Relaxed structures from a DFT study of the Si adatom on Ni/Si-terminated fluorite NiSi2(110)

They can include metastable forms and reference structures, such as a clean host or a free molecule. Learned potentials proposed many of the starting structures, and made any amorphous part.

A slab (Ni30Si61), relaxed in r2SCAN with the first 36 atoms held:
91
Lattice="11.4256 0 0 0 10.7722 0 0 0 23" pbc="T T F"
Ni 0 0 6.5
Ni 3.808 0 6.5
Ni 7.617 0 6.5
Si 1.904 1.347 6.5
Si 5.713 1.347 6.5
Si 9.521 1.347 6.5
Si 1.904 4.04 6.5
Si 5.713 4.04 6.5
Si 9.521 4.04 6.5
Ni 0 5.386 6.5
Ni 3.808 5.386 6.5
Ni 7.617 5.386 6.5
Si 1.904 6.733 6.5
Si 5.713 6.733 6.5
Si 9.521 6.733 6.5
Si 1.904 9.426 6.5
Si 5.713 9.426 6.5
Si 9.521 9.426 6.5
Si 0 1.347 8.404
Si 3.808 1.347 8.404
Si 7.617 1.347 8.404
Ni 1.904 2.693 8.404
Ni 5.713 2.693 8.404
Ni 9.521 2.693 8.404
Si 0 4.04 8.404
Si 3.808 4.04 8.404
Si 7.617 4.04 8.404
Si 0 6.733 8.404
Si 3.808 6.733 8.404
Si 7.617 6.733 8.404
Ni 1.904 8.079 8.404
Ni 5.713 8.079 8.404
Ni 9.521 8.079 8.404
Si 0 9.426 8.404
Si 3.808 9.426 8.404
Si 7.617 9.426 8.404
Ni 0.007 0 10.32
Ni 3.801 0 10.32
Ni 7.617 0 10.311
Si 1.904 1.361 10.305
Si 5.713 1.352 10.3
Si 9.521 1.352 10.3
Si 1.904 4.037 10.306
Si 5.714 4.035 10.296
Si 9.52 4.035 10.296
Ni 3.814 5.386 10.305
Ni 7.617 5.386 10.307
Ni 11.42 5.386 10.305
Si 1.904 6.735 10.306
Si 5.715 6.737 10.296
Si 9.52 6.737 10.296
Si 1.904 9.411 10.305
Si 5.713 9.42 10.3
Si 9.521 9.42 10.3
Ni 5.715 2.701 12.133
Ni 9.519 2.701 12.133
Ni 5.715 8.071 12.133
Ni 9.519 8.07 12.133
Ni 1.904 2.705 12.159
Ni 1.904 8.066 12.159
Si 3.819 1.354 12.258
Si 7.617 1.354 12.255
Si 11.415 1.354 12.258
Si 7.617 4.042 12.252
Si 3.824 4.061 12.268
Si 11.41 4.061 12.268
Si 3.824 6.711 12.268
Si 7.617 6.73 12.252
Si 11.411 6.711 12.268
Si 3.819 9.418 12.258
Si 7.617 9.418 12.255
Si 11.415 9.418 12.258
Ni 3.826 0 14.059
Ni 7.617 -0.001 14.059
Ni 11.408 0 14.059
Si 5.718 1.431 14.147
Si 9.516 1.431 14.147
Si 5.712 3.957 14.147
Si 9.523 3.957 14.147
Ni 0.029 5.386 14.129
Ni 3.781 5.386 14.128
Ni 7.617 5.386 14.064
Si 5.713 6.815 14.147
Si 9.523 6.814 14.147
Si 5.717 9.34 14.147
Si 9.517 9.34 14.147
Si 1.904 1.365 14.177
Si 1.905 3.81 14.17
Si 1.905 6.962 14.17
Si 1.904 9.406 14.176
Si 1.904 5.386 15.87

A slab (Ni30Si61), relaxed in r2SCAN with the first 36 atoms held:
91
Lattice="11.4256 0 0 0 10.7722 0 0 0 23" pbc="T T F"
Ni 0 0 6.5
Ni 3.808 0 6.5
Ni 7.617 0 6.5
Si 1.904 1.347 6.5
Si 5.713 1.347 6.5
Si 9.521 1.347 6.5
Si 1.904 4.04 6.5
Si 5.713 4.04 6.5
Si 9.521 4.04 6.5
Ni 0 5.386 6.5
Ni 3.808 5.386 6.5
Ni 7.617 5.386 6.5
Si 1.904 6.733 6.5
Si 5.713 6.733 6.5
Si 9.521 6.733 6.5
Si 1.904 9.426 6.5
Si 5.713 9.426 6.5
Si 9.521 9.426 6.5
Si 0 1.347 8.404
Si 3.808 1.347 8.404
Si 7.617 1.347 8.404
Ni 1.904 2.693 8.404
Ni 5.713 2.693 8.404
Ni 9.521 2.693 8.404
Si 0 4.04 8.404
Si 3.808 4.04 8.404
Si 7.617 4.04 8.404
Si 0 6.733 8.404
Si 3.808 6.733 8.404
Si 7.617 6.733 8.404
Ni 1.904 8.079 8.404
Ni 5.713 8.079 8.404
Ni 9.521 8.079 8.404
Si 0 9.426 8.404
Si 3.808 9.426 8.404
Si 7.617 9.426 8.404
Ni 0.004 0.009 10.318
Ni 3.805 0.009 10.318
Ni 7.617 0.009 10.303
Si 1.904 1.372 10.325
Si 5.712 1.357 10.299
Si 9.522 1.356 10.299
Si 1.904 4.014 10.325
Si 5.712 4.03 10.299
Si 9.522 4.03 10.299
Ni 0.004 5.377 10.318
Ni 3.805 5.377 10.318
Ni 7.617 5.378 10.303
Si 1.904 6.735 10.304
Si 5.715 6.729 10.292
Si 9.519 6.729 10.292
Si 1.904 9.423 10.304
Si 5.715 9.43 10.292
Si 9.519 9.43 10.292
Ni 5.718 2.693 12.138
Ni 9.516 2.693 12.137
Ni 1.905 8.079 12.15
Ni 5.734 8.079 12.11
Ni 9.501 8.079 12.11
Ni 1.904 2.693 12.218
Si 7.617 6.726 12.243
Si 3.824 6.758 12.233
Si 11.411 6.758 12.233
Si 3.824 9.401 12.233
Si 7.617 9.433 12.243
Si 11.411 9.4 12.233
Si 3.824 1.346 12.283
Si 7.617 1.343 12.26
Si 11.41 1.346 12.283
Si 3.824 4.041 12.283
Si 7.617 4.043 12.26
Si 11.41 4.04 12.283
Ni 3.85 5.46 14.043
Ni 11.386 5.459 14.043
Ni 3.85 10.698 14.043
Ni 11.387 10.699 14.043
Si 1.905 1.252 14.137
Si 5.722 1.417 14.145
Si 9.514 1.417 14.145
Si 5.722 3.969 14.145
Si 9.514 3.969 14.145
Si 1.904 4.134 14.137
Ni 7.618 5.399 14.064
Si 5.743 6.838 14.137
Si 9.493 6.837 14.137
Si 5.743 9.321 14.137
Si 9.493 9.321 14.137
Ni 7.618 10.76 14.064
Si 1.905 6.805 14.164
Si 1.905 9.353 14.164
Si 1.929 2.693 15.991

A slab (Ni30Si61), relaxed in r2SCAN with the first 36 atoms held:
91
Lattice="11.4256 0 0 0 10.7722 0 0 0 23" pbc="T T F"
Ni 0 0 6.5
Ni 3.808 0 6.5
Ni 7.617 0 6.5
Si 1.904 1.347 6.5
Si 5.713 1.347 6.5
Si 9.521 1.347 6.5
Si 1.904 4.04 6.5
Si 5.713 4.04 6.5
Si 9.521 4.04 6.5
Ni 0 5.386 6.5
Ni 3.808 5.386 6.5
Ni 7.617 5.386 6.5
Si 1.904 6.733 6.5
Si 5.713 6.733 6.5
Si 9.521 6.733 6.5
Si 1.904 9.426 6.5
Si 5.713 9.426 6.5
Si 9.521 9.426 6.5
Si 0 1.347 8.404
Si 3.808 1.347 8.404
Si 7.617 1.347 8.404
Ni 1.904 2.693 8.404
Ni 5.713 2.693 8.404
Ni 9.521 2.693 8.404
Si 0 4.04 8.404
Si 3.808 4.04 8.404
Si 7.617 4.04 8.404
Si 0 6.733 8.404
Si 3.808 6.733 8.404
Si 7.617 6.733 8.404
Ni 1.904 8.079 8.404
Ni 5.713 8.079 8.404
Ni 9.521 8.079 8.404
Si 0 9.426 8.404
Si 3.808 9.426 8.404
Si 7.617 9.426 8.404
Ni 0 0.007 10.325
Ni 3.8 0.006 10.313
Ni 7.626 0.006 10.313
Si 5.713 1.345 10.293
Si 1.899 1.371 10.324
Si 9.526 1.371 10.324
Si 1.901 4.027 10.317
Si 5.713 4.028 10.296
Si 9.525 4.027 10.317
Ni 0 5.383 10.277
Ni 3.812 5.38 10.307
Ni 7.614 5.38 10.307
Si 1.907 6.735 10.297
Si 5.713 6.738 10.298
Si 9.519 6.735 10.297
Si 1.903 9.42 10.302
Si 5.713 9.427 10.296
Si 9.522 9.42 10.302
Ni 5.713 2.675 12.127
Ni 1.915 8.068 12.139
Ni 5.713 8.084 12.129
Ni 9.511 8.068 12.139
Ni 1.898 2.716 12.2
Ni 9.527 2.716 12.2
Si 3.832 4.036 12.247
Si 7.593 4.036 12.248
Si 0 4.084 12.234
Si 0 6.734 12.217
Si 0 1.349 12.282
Si 3.804 1.344 12.264
Si 7.621 1.344 12.264
Si 3.818 6.727 12.252
Si 7.607 6.727 12.252
Si 0 9.407 12.257
Si 3.808 9.422 12.256
Si 7.618 9.422 12.256
Si 5.713 1.416 14.146
Si 5.713 3.952 14.122
Ni 0 5.434 14.056
Ni 3.812 5.378 14.07
Ni 7.613 5.378 14.07
Si 5.713 6.815 14.129
Si 5.713 9.335 14.15
Ni 0 10.728 14.068
Ni 3.813 10.759 14.069
Ni 7.613 10.759 14.069
Si 1.894 1.377 14.157
Si 9.531 1.377 14.157
Si 1.928 3.982 14.24
Si 9.497 3.982 14.241
Si 1.919 6.798 14.164
Si 9.507 6.798 14.164
Si 1.913 9.324 14.154
Si 9.513 9.324 14.154
Si 0 4.001 15.836
